Relaxed crystal structures

Ti8Si (C2/m), relaxed in r2SCAN:
{"group": "C2/m", "cell": {"a": 9.363, "b": 3.812, "c": 8.878, "beta": 108.52}, "sites": [["Si", "2a", 0, 0, 0], ["Ti", "4i", -0.03, 0, 0.3139], ["Ti", "4i", 0.3265, 0, 0.098], ["Ti", "4i", 0.3391, 0, 0.4585], ["Ti", "4i", 0.3481, 0, 0.7826]]}

Ti8Si (C2/m), no spin, relaxed in r2SCAN:
{"group": "C2/m", "cell": {"a": 9.566, "b": 4.511, "c": 8.216, "beta": 125.01}, "sites": [["Si", "2a", 0, 0, 0], ["Ti", "4i", 0.0003, 0, 0.3302], ["Ti", "4i", 0.3323, 0, 0.0536], ["Ti", "4i", 0.3307, 0, 0.3845], ["Ti", "4i", 0.3355, 0, 0.7269]]}

Ti8Si (C2/m), relaxed in PBEsol:
{"group": "C2/m", "cell": {"a": 9.477, "b": 4.463, "c": 8.153, "beta": 125.02}, "sites": [["Si", "2a", 0, 0, 0], ["Ti", "4i", 0.0001, 0, 0.3299], ["Ti", "4i", 0.3331, 0, 0.0539], ["Ti", "4i", 0.3307, 0, 0.3842], ["Ti", "4i", 0.3349, 0, 0.7255]]}
